Relaxed point defects in GaAlAs2 (P-4m2)

Each is one defect in a periodic cell, named by the atoms that it adds and removes. Nearby atoms may have rearranged, and its site needn't be the most stable one. Unless it was free, the lattice is the bulk crystal's, which may come from another functional.

One Ga vacancy (Al16As32Ga15, net moment 1.3 μB), relaxed in r2SCAN+rVV10:
63
Lattice="-8.0022 -8.0022 0 8.0022 -8.0022 0 0 24.0065 11.3025" pbc="T T T"
Ga 0 -12.055 0.018
Ga 0 -8.002 0
Ga -4.001 -4.001 0
Ga 4.001 -4.001 0
Ga 0 -3.949 0.018
As 0 -1.871 1.292
As 0 1.871 1.292
As 0 -10.012 1.415
As -4.005 -6.005 1.414
As 0 -5.993 1.415
As 4.005 -6.005 1.414
As -3.997 -1.997 1.414
As 3.997 -1.997 1.414
Al -2.006 -5.997 2.824
Al 2.006 -5.997 2.824
Al -5.996 -2.006 2.824
Al -1.95 -1.984 2.771
Al 1.95 -1.984 2.771
Al 5.996 -2.006 2.824
Al -1.95 1.984 2.771
Al 1.95 1.984 2.771
As -1.992 -3.984 4.227
As 1.992 -3.984 4.227
As -6.004 0 4.237
As -1.999 0 4.223
As 1.999 0 4.223
As 6.004 0 4.237
As -1.992 3.984 4.227
As 1.992 3.984 4.227
Ga -3.997 0 5.649
Ga 0 0 5.639
Ga 3.997 0 5.649
Ga -4.001 4.001 5.651
Ga 0 4.005 5.654
Ga 4.001 4.001 5.651
Ga 0 8.002 5.663
Ga 0 11.999 5.654
As 0 1.998 7.066
As -3.984 6.01 7.075
As 0 6.003 7.079
As 3.984 6.01 7.075
As -3.984 9.995 7.075
As 0 10.001 7.079
As 3.984 9.995 7.075
As 0 14.006 7.066
Al -1.984 6.052 8.531
Al 1.984 6.052 8.531
Al -5.997 10.008 8.479
Al -1.984 9.952 8.531
Al 1.984 9.952 8.531
Al 5.997 10.008 8.479
Al -2.006 13.999 8.479
Al 2.006 13.999 8.479
As -6.005 12.007 9.889
As -1.997 11.999 9.889
As 1.997 11.999 9.889
As 6.005 12.007 9.889
As -2.01 16.004 9.887
As 2.01 16.004 9.887
As -1.871 8.002 10.01
As 1.871 8.002 10.01
Ga -4.053 16.004 11.284
Ga 4.053 16.004 11.284
